Relaxed structures: Fd-3m Mg2GeO4(110) on Pnma Bi2S3(100)

2 cells of Mg2GeO4(110) on 2 of Bi2S3(100), with [001] along [010]; the film is strained by −3.0% and −4.5% in the plane and +2.5% along its normal. The learned potential PET-MAD placed the film on the substrate, for up to three pairs of terminations. DFT then relaxed up to 6 Å on each side of the interface, with the rest of the substrate held and the rest of the film rigid, and the same atoms of each slab alone.

The interface (32 Bi, 28 Ge, 56 Mg, 112 O and 48 S atoms), relaxed in r2SCAN+rVV10:
276
Lattice="7.9724 0 0 0 11.1017 0 0 0 57.6" pbc="T T F"
S 0.989 2.112 6.698
S 4.975 2.112 6.698
Bi 2.981 0.486 7.456
Bi 6.967 0.486 7.456
S 2.98 5.05 7.656
S 6.966 5.05 7.656
S 0.99 9.658 8.677
S 4.976 9.658 8.677
Bi 0.987 3.841 8.87
Bi 4.973 3.841 8.87
Bi 2.984 7.551 9.444
Bi 6.97 7.551 9.444
S 2.982 1.465 9.8
S 6.968 1.465 9.8
S 0.989 6.193 10.625
S 4.975 6.193 10.625
Bi 0.99 10.809 11.031
Bi 4.976 10.809 11.031
S 2.984 9.006 11.675
S 6.97 9.006 11.675
S 0.997 3.408 12.49
S 4.983 3.408 12.49
Bi 2.99 5.189 13.103
Bi 6.976 5.189 13.103
S 2.99 0.631 13.539
S 6.976 0.631 13.539
S 0.997 6.979 14.371
S 4.983 6.979 14.371
Bi 0.997 1.936 14.762
Bi 4.983 1.936 14.762
Bi 2.99 9.166 15.094
Bi 6.976 9.166 15.094
S 2.99 4.123 15.485
S 6.976 4.123 15.485
S 0.997 10.471 16.316
S 4.983 10.471 16.316
Bi 0.997 5.913 16.753
Bi 4.983 5.913 16.753
S 2.99 7.694 17.366
S 6.976 7.694 17.366
S 0.997 2.143 18.179
S 4.983 2.143 18.179
Bi 2.99 0.362 18.792
Bi 6.976 0.362 18.792
S 2.99 4.92 19.229
S 6.976 4.92 19.229
S 0.997 9.674 20.061
S 4.983 9.674 20.061
Bi 0.997 3.615 20.452
Bi 4.983 3.615 20.452
Bi 2.99 7.487 20.783
Bi 6.976 7.487 20.783
S 2.99 1.428 21.174
S 6.976 1.428 21.174
S 0.997 6.182 22.006
S 4.983 6.182 22.006
Bi 0.997 10.739 22.443
Bi 4.983 10.739 22.443
S 2.99 8.958 23.056
S 6.976 8.958 23.056
S 1.125 3.646 23.825
S 5.151 3.615 23.895
Bi 7.103 5.52 24.54
Bi 3.283 5.504 24.679
S 3.216 0.695 24.802
S 7.111 0.537 24.997
Bi 1.039 2.134 25.896
S 1.1 7.179 25.879
Bi 5.196 2.034 26.009
S 5.115 6.915 26.139
Bi 3.348 9.656 26.406
S 7.164 4.123 26.806
S 3.139 4.05 26.883
S 1.536 10.833 27.832
Bi 7.154 9.462 27.916
Bi 0.989 5.783 27.988
S 4.955 10.866 28.024
Bi 4.976 5.407 28.6
S 7.094 7.049 29.25
S 3.218 7.337 29.343
O 7.788 4.01 30.027
O 3.643 4.087 29.998
O 7.605 9.86 29.977
Mg 1.738 3.913 30.097
Mg 1.655 9.835 30.089
O 3.361 10.846 30.548
O 1.663 2.485 31.365
Mg 7.443 5.439 31.383
O 1.535 5.465 31.416
O 5.447 5.546 31.374
O 1.434 8.337 31.444
O 5.317 8.395 31.414
Mg 7.333 8.364 31.406
O 5.502 2.686 31.53
Mg 7.437 2.766 31.479
Ge 4.506 4.076 31.548
Ge 2.493 6.931 31.462
Ge 4.48 9.886 31.649
Mg 7.38 11 31.646
O 5.567 0.083 31.662
Ge 2.568 1.013 31.657
O 1.262 10.991 31.698
O 3.432 6.899 32.949
Mg 5.433 6.925 32.852
O 7.471 6.89 32.901
Mg 5.498 1.413 33.028
O 7.497 1.403 33.017
Mg 1.488 4.1 32.976
O 3.476 4.103 32.998
O 7.466 4.13 32.991
O 3.495 1.306 33.092
Mg 1.406 9.592 33.063
O 7.395 9.596 33.052
O 3.424 9.683 33.068
O 5.474 5.554 34.436
Ge 0.456 1.342 34.512
Mg 3.475 2.733 34.513
O 5.468 2.723 34.523
O 1.484 2.762 34.485
Ge 6.503 4.133 34.485
O 1.458 5.468 34.466
Mg 3.47 5.504 34.476
Ge 0.399 6.87 34.453
O 5.443 8.218 34.474
O 1.456 8.268 34.511
Mg 3.458 8.265 34.495
Ge 6.451 9.647 34.531
O 1.461 11.014 34.519
Mg 3.469 11.04 34.549
O 5.466 11.087 34.523
O 3.447 1.338 35.984
Mg 5.457 1.335 35.99
O 7.468 1.332 35.995
Mg 1.472 4.11 35.99
O 3.483 4.108 35.985
O 7.434 4.113 35.995
O 3.447 6.889 35.984
Mg 5.457 6.886 35.99
O 7.468 6.883 35.995
Mg 1.472 9.661 35.99
O 3.483 9.659 35.985
O 7.434 9.664 35.995
Ge 2.501 1.328 37.48
O 1.483 2.746 37.48
O 5.446 2.699 37.48
Mg 7.451 2.723 37.48
Ge 4.428 4.117 37.481
O 1.47 5.463 37.48
O 5.459 5.534 37.48
Mg 7.451 5.499 37.48
Ge 2.501 6.879 37.48
O 5.446 8.25 37.48
O 1.483 8.297 37.48
Mg 7.451 8.274 37.48
Ge 4.428 9.668 37.481
O 1.47 11.013 37.48
Mg 7.451 11.05 37.48
O 5.459 11.085 37.48
O 3.447 1.337 38.976
Mg 5.459 1.335 38.971
O 7.469 1.332 38.966
Mg 1.471 4.11 38.97
O 3.482 4.107 38.976
O 7.433 4.113 38.965
O 3.447 6.888 38.976
Mg 5.459 6.886 38.971
O 7.469 6.883 38.966
Mg 1.471 9.661 38.97
O 3.482 9.658 38.976
O 7.433 9.664 38.965
Ge 0.442 1.341 40.462
Mg 3.465 2.724 40.461
O 5.457 2.687 40.461
O 1.473 2.759 40.461
Ge 6.487 4.104 40.461
O 1.46 5.474 40.461
Mg 3.464 5.498 40.461
O 5.469 5.522 40.461
Ge 0.442 6.892 40.462
O 5.457 8.238 40.461
O 1.473 8.31 40.461
Mg 3.465 8.274 40.461
Ge 6.487 9.655 40.461
O 1.46 11.025 40.461
Mg 3.464 11.049 40.461
O 5.469 11.073 40.461
O 3.447 1.338 41.946
O 3.483 4.108 41.947
O 3.447 6.889 41.946
O 3.483 9.659 41.947
Mg 5.457 1.335 41.951
O 7.468 1.332 41.956
Mg 1.472 4.11 41.951
O 7.434 4.113 41.956
Mg 5.457 6.886 41.951
O 7.468 6.883 41.956
Mg 1.472 9.661 41.951
O 7.434 9.664 41.956
Ge 2.501 1.328 43.441
O 1.483 2.746 43.441
O 5.446 2.699 43.441
Mg 7.451 2.723 43.442
Ge 4.428 4.117 43.443
O 1.47 5.463 43.442
O 5.459 5.534 43.441
Mg 7.451 5.499 43.441
Ge 2.501 6.879 43.441
O 5.446 8.25 43.441
O 1.483 8.297 43.441
Mg 7.451 8.274 43.442
Ge 4.428 9.668 43.443
O 1.47 11.013 43.442
Mg 7.451 11.05 43.441
O 5.459 11.085 43.441
O 3.447 1.337 44.937
Mg 5.459 1.335 44.932
O 7.469 1.332 44.927
Mg 1.471 4.11 44.932
O 3.482 4.107 44.937
O 7.433 4.113 44.926
O 3.447 6.888 44.937
Mg 5.459 6.886 44.932
O 7.469 6.883 44.927
Mg 1.471 9.661 44.932
O 3.482 9.658 44.937
O 7.433 9.664 44.926
Ge 0.41 1.334 46.436
O 1.469 2.737 46.446
O 5.481 2.68 46.416
Mg 3.493 2.757 46.405
Ge 6.482 4.11 46.427
O 1.47 5.483 46.445
Mg 3.493 5.463 46.403
O 5.48 5.54 46.415
Ge 0.41 6.885 46.436
O 5.481 8.231 46.416
O 1.469 8.287 46.446
Mg 3.493 8.308 46.405
Ge 6.482 9.661 46.427
O 1.47 11.034 46.445
Mg 3.493 11.014 46.403
O 5.48 11.091 46.415
O 3.488 1.334 47.795
O 3.488 6.885 47.795
Mg 1.453 4.11 47.926
O 3.437 4.11 47.93
O 7.451 4.111 47.892
Mg 1.453 9.661 47.926
O 3.437 9.661 47.93
O 7.451 9.662 47.892
Mg 5.483 1.335 47.982
O 7.518 1.336 47.995
Mg 5.483 6.886 47.982
O 7.518 6.887 47.995
Ge 2.383 1.335 49.072
Ge 2.383 6.886 49.072
O 5.409 2.678 49.392
O 5.413 5.543 49.39
O 5.409 8.228 49.392
O 5.413 11.094 49.39
O 1.476 2.705 49.483
Mg 7.326 2.821 49.476
Ge 4.436 4.112 49.497
Mg 7.329 5.404 49.475
O 1.473 5.516 49.477
O 1.476 8.256 49.483
Mg 7.326 8.371 49.476
Ge 4.436 9.663 49.497
Mg 7.329 10.955 49.475
O 1.473 11.067 49.477
O 7.72 4.112 50.837
O 7.72 9.663 50.837
Mg 1.623 4.113 50.916
O 3.483 4.118 50.922
Mg 1.623 9.664 50.916
O 3.483 9.669 50.922

The strained slab of Fd-3m Mg2GeO4(110) alone (28 Ge, 56 Mg and 112 O atoms), relaxed in r2SCAN+rVV10:
196
Lattice="7.9724 0 0 0 11.1017 0 0 0 34.56" pbc="T T F"
Mg 1.745 4.149 6.851
Mg 1.745 9.7 6.851
O 7.881 3.908 7.015
O 7.881 9.46 7.015
O 3.473 5.171 7.12
O 3.473 10.721 7.12
O 2.606 2.555 7.436
O 2.604 8.105 7.437
Ge 2.847 1.035 8.171
O 5.289 2.65 8.192
Ge 2.847 6.585 8.171
O 5.289 8.201 8.191
O 1.389 0.067 8.342
Mg 7.192 2.792 8.319
Ge 4.428 4.144 8.314
Mg 7.455 5.37 8.261
O 1.389 5.618 8.342
Mg 7.192 8.343 8.319
Ge 4.428 9.695 8.314
Mg 7.455 10.921 8.261
O 5.586 5.433 8.438
O 5.586 10.984 8.438
Mg 5.469 1.307 9.746
O 7.493 1.382 9.718
Mg 5.469 6.858 9.746
O 7.493 6.933 9.718
O 3.489 1.265 9.796
O 3.406 4.104 9.786
O 7.46 4.079 9.846
Mg 1.436 4.23 9.832
O 3.489 6.816 9.796
O 7.46 9.63 9.845
O 3.406 9.655 9.786
Mg 1.436 9.781 9.832
Mg 3.46 2.707 11.237
O 1.472 2.777 11.231
O 1.472 8.328 11.23
Mg 3.461 8.258 11.237
Ge 0.432 1.368 11.254
O 5.459 2.686 11.254
Ge 6.473 4.111 11.303
O 1.466 5.511 11.313
Mg 3.481 5.488 11.296
O 5.474 5.537 11.299
Ge 0.432 6.919 11.254
O 5.459 8.237 11.254
Ge 6.473 9.662 11.303
Mg 3.482 11.039 11.296
O 1.466 11.062 11.313
O 5.474 11.087 11.299
O 3.454 1.344 12.761
Mg 5.464 1.341 12.767
O 7.475 1.338 12.772
Mg 1.479 4.117 12.767
O 3.49 4.114 12.762
O 7.441 4.119 12.772
O 3.454 6.895 12.761
Mg 5.464 6.892 12.767
O 7.475 6.889 12.772
Mg 1.479 9.667 12.767
O 3.49 9.665 12.762
O 7.441 9.67 12.772
Ge 2.508 1.335 14.257
O 5.453 2.705 14.257
Mg 7.458 2.729 14.258
O 1.49 2.752 14.257
Ge 4.435 4.123 14.258
O 1.477 5.469 14.258
O 5.466 5.541 14.257
Mg 7.458 5.505 14.257
Ge 2.508 6.886 14.257
O 1.49 8.303 14.257
O 5.453 8.256 14.257
Mg 7.458 8.28 14.258
Ge 4.435 9.674 14.258
O 1.477 11.02 14.258
O 5.466 11.091 14.257
Mg 7.458 11.056 14.257
Mg 5.466 1.341 15.748
O 7.476 1.339 15.743
Mg 1.478 4.117 15.748
O 7.44 4.12 15.742
Mg 5.466 6.892 15.748
O 7.476 6.89 15.743
Mg 1.478 9.667 15.748
O 7.44 9.671 15.742
O 3.454 1.344 15.753
O 3.489 4.114 15.753
O 3.454 6.894 15.753
O 3.489 9.665 15.753
Ge 0.449 1.348 17.239
Mg 3.472 2.73 17.238
O 5.463 2.693 17.238
O 1.48 2.765 17.238
Ge 6.495 4.11 17.238
O 1.467 5.481 17.238
Mg 3.471 5.505 17.238
O 5.476 5.528 17.238
Ge 0.449 6.899 17.239
O 5.463 8.244 17.238
O 1.48 8.316 17.238
Mg 3.472 8.281 17.238
Ge 6.495 9.661 17.238
O 1.467 11.032 17.238
Mg 3.471 11.055 17.238
O 5.476 11.079 17.238
O 3.454 1.344 18.723
Mg 5.464 1.341 18.728
O 7.475 1.338 18.734
Mg 1.479 4.117 18.729
O 3.49 4.114 18.724
O 7.441 4.119 18.734
O 3.454 6.895 18.723
Mg 5.464 6.892 18.728
O 7.475 6.889 18.734
Mg 1.479 9.667 18.729
O 3.49 9.665 18.724
O 7.441 9.67 18.734
Ge 2.508 1.335 20.219
O 5.453 2.705 20.219
Mg 7.458 2.729 20.219
O 1.49 2.752 20.219
Ge 4.435 4.123 20.22
O 1.477 5.469 20.219
O 5.466 5.541 20.219
Mg 7.458 5.505 20.219
Ge 2.508 6.886 20.219
O 1.49 8.303 20.219
O 5.453 8.256 20.219
Mg 7.458 8.28 20.219
Ge 4.435 9.674 20.22
O 1.477 11.02 20.219
O 5.466 11.091 20.219
Mg 7.458 11.056 20.219
O 3.454 1.344 21.715
Mg 5.466 1.341 21.709
O 7.476 1.339 21.704
Mg 1.478 4.117 21.709
O 3.489 4.114 21.714
O 7.44 4.12 21.703
O 3.454 6.894 21.715
Mg 5.466 6.892 21.709
O 7.476 6.89 21.704
Mg 1.478 9.667 21.709
O 3.489 9.665 21.714
O 7.44 9.671 21.703
Ge 0.417 1.34 23.213
O 1.476 2.743 23.223
O 5.488 2.686 23.193
Mg 3.5 2.764 23.183
Ge 6.489 4.117 23.204
O 1.477 5.49 23.223
Mg 3.5 5.47 23.181
O 5.487 5.547 23.192
Ge 0.417 6.891 23.213
O 5.488 8.237 23.193
O 1.476 8.294 23.223
Mg 3.5 8.315 23.183
Ge 6.489 9.668 23.204
O 1.477 11.041 23.223
Mg 3.5 11.021 23.181
O 5.487 11.098 23.192
O 3.495 1.34 24.572
O 3.495 6.891 24.572
Mg 1.46 4.116 24.703
O 3.444 4.116 24.707
O 7.458 4.117 24.669
Mg 1.46 9.667 24.703
O 3.444 9.667 24.707
O 7.458 9.668 24.669
Mg 5.49 1.342 24.76
O 7.525 1.342 24.773
Mg 5.49 6.893 24.76
O 7.525 6.893 24.773
Ge 2.39 1.342 25.849
Ge 2.39 6.893 25.849
O 5.416 2.684 26.169
O 5.42 5.549 26.167
O 5.416 8.235 26.169
O 5.42 11.1 26.167
O 1.483 2.712 26.26
Mg 7.333 2.827 26.253
Ge 4.443 4.118 26.274
Mg 7.335 5.41 26.252
O 1.48 5.523 26.254
O 1.483 8.263 26.26
Mg 7.333 8.378 26.253
Ge 4.443 9.669 26.274
Mg 7.335 10.961 26.252
O 1.48 11.073 26.254
O 7.727 4.118 27.614
O 7.727 9.669 27.614
Mg 1.63 4.119 27.693
O 3.49 4.125 27.7
Mg 1.63 9.67 27.693
O 3.49 9.675 27.7

The interface (32 Bi, 28 Ge, 56 Mg, 112 O and 48 S atoms), relaxed in r2SCAN+rVV10:
276
Lattice="7.9724 0 0 0 11.1017 0 0 0 60.48" pbc="T T F"
S 0.989 2.112 7.647
S 4.975 2.112 7.647
Bi 2.981 0.486 8.405
Bi 6.967 0.486 8.405
S 2.98 5.05 8.605
S 6.966 5.05 8.605
S 0.99 9.658 9.626
S 4.976 9.658 9.626
Bi 0.987 3.841 9.819
Bi 4.973 3.841 9.819
Bi 2.984 7.551 10.393
Bi 6.97 7.551 10.393
S 2.982 1.465 10.75
S 6.968 1.465 10.75
S 0.989 6.193 11.575
S 4.975 6.193 11.575
Bi 0.99 10.809 11.98
Bi 4.976 10.809 11.98
S 2.984 9.006 12.625
S 6.97 9.006 12.625
S 0.997 3.408 13.439
S 4.983 3.408 13.439
Bi 2.99 5.189 14.052
Bi 6.976 5.189 14.052
S 2.99 0.631 14.489
S 6.976 0.631 14.489
S 0.997 6.979 15.32
S 4.983 6.979 15.32
Bi 0.997 1.936 15.711
Bi 4.983 1.936 15.711
Bi 2.99 9.166 16.043
Bi 6.976 9.166 16.043
S 2.99 4.123 16.434
S 6.976 4.123 16.434
S 0.997 10.471 17.266
S 4.983 10.471 17.266
Bi 0.997 5.913 17.702
Bi 4.983 5.913 17.702
S 2.99 7.694 18.316
S 6.976 7.694 18.316
S 0.997 2.143 19.128
S 4.983 2.143 19.128
Bi 2.99 0.362 19.742
Bi 6.976 0.362 19.742
S 2.99 4.92 20.178
S 6.976 4.92 20.178
S 0.997 9.674 21.01
S 4.983 9.674 21.01
Bi 0.997 3.615 21.401
Bi 4.983 3.615 21.401
Bi 2.99 7.487 21.733
Bi 6.976 7.487 21.733
S 2.99 1.428 22.124
S 6.976 1.428 22.124
S 0.997 6.182 22.955
S 4.983 6.182 22.955
Bi 0.997 10.739 23.392
Bi 4.983 10.739 23.392
S 2.99 8.958 24.005
S 6.976 8.958 24.005
S 4.674 3.528 24.846
S 0.695 3.511 24.857
Bi 6.565 5.153 25.552
Bi 2.604 5.55 25.681
S 6.69 0.709 25.836
S 2.713 0.449 25.968
S 1.054 7.554 26.742
S 4.61 6.924 26.937
Bi 0.806 2.126 27.044
Bi 4.74 2.064 27.112
Bi 6.71 9.599 27.429
Bi 2.694 9.288 27.609
S 6.682 3.944 27.904
S 2.597 4.117 27.901
S 0.714 10.542 28.807
S 5.157 10.947 29.065
S 6.875 7.256 29.206
Bi 4.805 5.747 29.257
Mg 7.101 0.43 30.552
Bi 0.605 5.825 30.73
S 3.498 7.554 30.86
Mg 6.01 8.27 31.356
O 7.059 4.654 31.478
O 7.636 1.897 31.558
O 7.039 9.996 31.655
O 7.642 7.338 31.888
Ge 0.545 1.978 33.007
O 1.597 3.401 33.02
O 1.629 0.598 33.107
O 5.321 0.598 33.099
O 5.272 3.37 33.083
Ge 6.352 4.734 33.078
O 1.542 6.096 33.085
O 5.371 6.173 33.109
Mg 3.471 6.182 33.217
O 5.334 8.88 33.181
O 1.534 8.96 33.21
Ge 6.372 10.324 33.216
Ge 0.573 7.56 33.347
Mg 3.418 8.878 33.28
Mg 3.469 0.589 33.425
Mg 3.434 3.362 33.434
Mg 5.548 2.001 34.511
O 7.531 1.987 34.55
Mg 1.401 4.728 34.537
O 7.387 4.755 34.547
Mg 5.465 7.494 34.612
O 7.396 10.314 34.649
Mg 1.413 10.351 34.572
O 3.434 4.802 34.703
O 3.436 7.507 34.694
O 7.461 7.538 34.721
O 3.454 10.268 34.718
O 3.488 1.981 34.761
O 1.456 0.555 36.141
O 5.46 0.635 36.114
Mg 7.446 0.612 36.118
O 5.46 3.333 36.112
O 1.455 3.414 36.119
Mg 7.444 3.365 36.09
O 1.446 6.1 36.111
Mg 7.432 6.127 36.144
O 5.451 6.173 36.146
O 5.45 8.875 36.14
O 1.456 8.959 36.139
Ge 2.455 1.982 36.188
Ge 4.436 4.753 36.161
Ge 2.462 7.529 36.171
Mg 7.438 8.928 36.166
Ge 4.451 10.306 36.176
O 3.438 1.983 37.641
Mg 5.449 1.981 37.636
O 7.46 1.978 37.631
Mg 1.461 4.756 37.636
O 3.472 4.753 37.641
O 7.423 4.759 37.63
O 3.438 7.534 37.641
Mg 5.449 7.532 37.636
O 7.46 7.529 37.631
Mg 1.461 10.307 37.636
O 3.472 10.304 37.641
O 7.423 10.31 37.63
O 1.45 0.57 39.126
Mg 3.455 0.593 39.126
O 5.46 0.617 39.126
Ge 0.433 1.988 39.127
O 5.447 3.333 39.126
O 1.463 3.405 39.126
Mg 3.455 3.37 39.126
Ge 6.478 4.75 39.126
O 1.45 6.12 39.126
Mg 3.455 6.144 39.126
O 5.46 6.168 39.126
Ge 0.433 7.538 39.127
Mg 3.455 8.92 39.126
O 5.447 8.884 39.126
O 1.463 8.956 39.126
Ge 6.478 10.301 39.126
O 3.437 1.984 40.611
Mg 5.448 1.981 40.616
O 7.459 1.978 40.622
Mg 1.463 4.756 40.617
O 3.474 4.754 40.612
O 7.424 4.759 40.622
O 3.437 7.535 40.611
Mg 5.448 7.532 40.616
O 7.459 7.529 40.622
Mg 1.463 10.307 40.617
O 3.474 10.305 40.612
O 7.424 10.31 40.622
O 1.461 0.558 42.107
O 5.449 0.629 42.107
Mg 7.441 0.594 42.107
Ge 2.492 1.974 42.107
O 5.437 3.345 42.107
O 1.474 3.392 42.107
Mg 7.441 3.369 42.107
Ge 4.419 4.763 42.108
O 1.461 6.109 42.107
Mg 7.441 6.145 42.107
O 5.449 6.18 42.107
Ge 2.492 7.525 42.107
O 1.474 8.943 42.107
O 5.437 8.896 42.107
Mg 7.441 8.92 42.107
Ge 4.419 10.314 42.108
O 3.438 1.983 43.603
Mg 5.449 1.981 43.597
O 7.46 1.978 43.592
Mg 1.461 4.756 43.597
O 3.472 4.753 43.602
O 7.423 4.759 43.592
O 3.438 7.534 43.603
Mg 5.449 7.532 43.597
O 7.46 7.529 43.592
Mg 1.461 10.307 43.597
O 3.472 10.304 43.602
O 7.423 10.31 43.592
O 1.45 0.57 45.087
Mg 3.455 0.593 45.088
O 5.46 0.617 45.087
Ge 0.433 1.988 45.089
O 5.447 3.333 45.088
O 1.463 3.405 45.087
Mg 3.455 3.37 45.087
Ge 6.478 4.75 45.087
O 1.45 6.12 45.087
Mg 3.455 6.144 45.088
O 5.46 6.168 45.087
Ge 0.433 7.538 45.089
Mg 3.455 8.92 45.087
O 5.447 8.884 45.088
O 1.463 8.956 45.087
Ge 6.478 10.301 45.087
O 3.437 1.984 46.572
Mg 5.448 1.981 46.578
O 7.459 1.978 46.583
Mg 1.463 4.756 46.578
O 3.474 4.754 46.573
O 7.424 4.759 46.583
O 3.437 7.535 46.572
Mg 5.448 7.532 46.578
O 7.459 7.529 46.583
Mg 1.463 10.307 46.578
O 3.474 10.305 46.573
O 7.424 10.31 46.583
Ge 2.436 1.967 48.015
Ge 4.472 4.753 48.013
Ge 2.436 7.517 48.015
Ge 4.472 10.304 48.013
O 1.437 0.538 48.09
O 5.452 0.643 48.112
Mg 7.428 0.598 48.133
O 5.491 3.344 48.054
O 1.439 3.403 48.081
Mg 7.445 3.381 48.09
O 1.437 6.088 48.09
Mg 7.428 6.149 48.133
O 5.452 6.194 48.112
O 5.491 8.895 48.054
Mg 7.445 8.932 48.09
O 1.439 8.954 48.081
O 3.503 1.977 49.416
O 3.416 4.692 49.403
O 3.503 7.528 49.416
O 3.416 10.243 49.403
O 7.507 2.019 49.568
O 7.507 7.57 49.568
Mg 5.525 2.099 49.655
Mg 1.352 4.678 49.707
Mg 5.525 7.649 49.655
Mg 1.352 10.229 49.707
O 7.346 4.853 49.795
O 7.346 10.404 49.795
Mg 3.551 0.527 50.666
Mg 3.551 6.078 50.666
Mg 3.385 3.334 50.779
Mg 3.385 8.885 50.779
O 1.757 0.495 51.035
Ge 0.613 1.795 51.008
O 1.757 6.046 51.035
Ge 0.613 7.346 51.008
O 1.541 3.254 51.142
O 5.223 3.505 51.119
O 1.541 8.805 51.142
O 5.223 9.055 51.119
O 5.259 0.779 51.355
Ge 6.532 5.013 51.442
O 5.259 6.33 51.355
Ge 6.532 10.564 51.442
O 7.512 1.147 52.204
O 7.512 6.698 52.204
Mg 6.128 2.431 52.494
Mg 6.128 7.982 52.494
O 6.974 4.119 52.842
O 6.974 9.67 52.842

The strained slab of Fd-3m Mg2GeO4(110) alone (28 Ge, 56 Mg and 112 O atoms), relaxed in r2SCAN+rVV10:
196
Lattice="7.9724 0 0 0 11.1017 0 0 0 34.56" pbc="T T F"
O 7.213 9.542 6.643
Mg 1.085 10.206 6.719
Mg 6.204 7.851 6.907
O 2.915 10.495 7.021
O 7.412 3.632 7.059
O 7.551 6.497 7.079
O 0.195 0.667 7.504
O 5.313 6.269 7.967
O 5.523 0.712 8.146
Ge 0.106 2.32 8.068
Ge 6.512 4.832 8.06
Ge 6.595 10.447 8.083
O 1.435 8.724 8.153
Mg 3.413 9.043 8.245
O 5.359 8.998 8.234
Mg 3.65 0.517 8.3
O 1.657 3.046 8.292
O 5.24 3.611 8.317
O 1.781 5.945 8.27
Ge 0.587 7.191 8.339
Mg 3.441 3.341 8.513
Mg 3.576 6.083 8.651
O 7.423 4.825 9.638
Mg 5.491 2.052 9.65
O 7.431 2.081 9.723
Mg 1.425 4.612 9.666
O 7.481 7.506 9.736
Mg 5.484 7.642 9.697
Mg 1.448 10.173 9.719
O 7.456 10.286 9.674
O 3.491 1.873 9.782
O 3.466 7.611 9.795
O 3.43 10.311 9.797
O 3.42 4.691 9.925
O 1.456 0.527 11.168
O 5.463 0.634 11.208
Mg 7.443 0.607 11.155
Ge 2.479 1.947 11.241
O 1.456 3.367 11.25
Mg 7.439 3.379 11.228
O 1.464 6.089 11.208
Mg 7.445 6.14 11.211
O 5.446 6.194 11.185
O 5.463 8.9 11.246
Mg 7.44 8.926 11.225
Ge 4.442 10.322 11.248
O 5.474 3.324 11.261
Ge 4.481 4.74 11.308
Ge 2.478 7.511 11.265
O 1.453 8.925 11.251
O 3.443 1.979 12.733
Mg 5.454 1.977 12.728
O 7.465 1.974 12.723
O 3.477 4.749 12.733
Mg 1.466 4.752 12.728
O 7.429 4.755 12.722
O 3.443 7.53 12.733
Mg 5.454 7.528 12.728
O 7.465 7.525 12.723
Mg 1.466 10.303 12.728
O 3.477 10.3 12.733
O 7.429 10.306 12.722
O 1.456 0.565 14.218
Mg 3.46 0.589 14.218
O 5.465 0.613 14.218
Ge 0.438 1.984 14.219
O 5.452 3.329 14.218
O 1.468 3.401 14.218
Mg 3.46 3.365 14.218
Ge 6.483 4.746 14.218
O 1.456 6.116 14.218
Mg 3.46 6.14 14.218
O 5.465 6.164 14.218
Ge 0.438 7.534 14.219
Mg 3.46 8.916 14.218
O 5.452 8.88 14.218
O 1.468 8.952 14.218
Ge 6.483 10.297 14.218
O 3.442 1.98 15.703
Mg 5.453 1.977 15.708
O 7.464 1.974 15.714
O 3.479 4.75 15.704
Mg 1.468 4.752 15.709
O 7.429 4.755 15.714
O 3.442 7.531 15.703
Mg 5.453 7.527 15.708
O 7.464 7.525 15.714
Mg 1.468 10.303 15.709
O 3.479 10.301 15.704
O 7.429 10.306 15.714
O 1.466 0.554 17.199
O 5.455 0.625 17.199
Mg 7.447 0.59 17.199
Ge 2.497 1.97 17.199
O 5.442 3.341 17.199
O 1.479 3.388 17.199
Mg 7.446 3.365 17.199
Ge 4.424 4.759 17.2
O 1.466 6.105 17.199
Mg 7.447 6.141 17.199
O 5.455 6.176 17.199
Ge 2.497 7.521 17.199
O 1.479 8.939 17.199
O 5.442 8.892 17.199
Mg 7.446 8.916 17.199
Ge 4.424 10.31 17.2
O 3.443 1.979 18.694
Mg 5.454 1.977 18.689
O 7.465 1.974 18.684
O 3.477 4.749 18.694
Mg 1.466 4.752 18.689
O 7.429 4.755 18.683
O 3.443 7.53 18.694
Mg 5.454 7.528 18.689
O 7.465 7.525 18.684
Mg 1.466 10.303 18.689
O 3.477 10.3 18.694
O 7.429 10.306 18.683
O 1.456 0.565 20.179
Mg 3.46 0.589 20.179
O 5.465 0.613 20.179
Ge 0.438 1.984 20.18
O 5.452 3.329 20.18
O 1.468 3.401 20.179
Mg 3.46 3.365 20.179
Ge 6.483 4.746 20.179
O 1.456 6.116 20.179
Mg 3.46 6.14 20.179
O 5.465 6.164 20.179
Ge 0.438 7.534 20.18
Mg 3.46 8.916 20.179
O 5.452 8.88 20.18
O 1.468 8.952 20.179
Ge 6.483 10.297 20.179
O 3.442 1.98 21.664
Mg 5.453 1.977 21.67
O 7.464 1.974 21.675
O 3.479 4.75 21.665
Mg 1.468 4.752 21.67
O 7.429 4.755 21.675
O 3.442 7.531 21.664
Mg 5.453 7.527 21.67
O 7.464 7.525 21.675
Mg 1.468 10.303 21.67
O 3.479 10.301 21.665
O 7.429 10.306 21.675
Ge 2.441 1.962 23.107
O 5.496 3.34 23.146
Ge 4.477 4.749 23.105
Ge 2.441 7.513 23.107
O 5.496 8.89 23.146
Ge 4.477 10.3 23.105
O 1.442 0.533 23.182
O 5.457 0.638 23.203
Mg 7.433 0.594 23.225
O 1.444 3.399 23.173
Mg 7.45 3.377 23.182
O 1.442 6.084 23.182
Mg 7.433 6.144 23.225
O 5.457 6.189 23.203
Mg 7.45 8.928 23.182
O 1.444 8.95 23.173
O 3.509 1.973 24.507
O 3.421 4.688 24.495
O 3.509 7.524 24.507
O 3.421 10.239 24.495
O 7.513 2.015 24.66
Mg 5.53 2.094 24.747
Mg 5.53 7.645 24.747
O 7.513 7.566 24.66
Mg 1.357 4.673 24.798
Mg 1.357 10.224 24.798
O 7.351 4.849 24.887
O 7.351 10.4 24.887
Mg 3.557 0.523 25.758
Mg 3.557 6.074 25.758
Mg 3.39 3.33 25.871
Mg 3.39 8.881 25.871
O 1.762 0.491 26.127
Ge 0.618 1.791 26.1
O 1.762 6.042 26.127
Ge 0.618 7.342 26.1
O 1.546 3.25 26.234
O 5.228 3.5 26.211
O 1.546 8.8 26.234
O 5.228 9.051 26.211
O 5.264 0.775 26.447
O 5.264 6.326 26.447
Ge 6.538 5.009 26.534
Ge 6.538 10.56 26.534
O 7.517 1.143 27.296
O 7.517 6.694 27.296
Mg 6.133 2.427 27.586
Mg 6.133 7.978 27.586
O 6.979 4.115 27.934
O 6.979 9.666 27.934
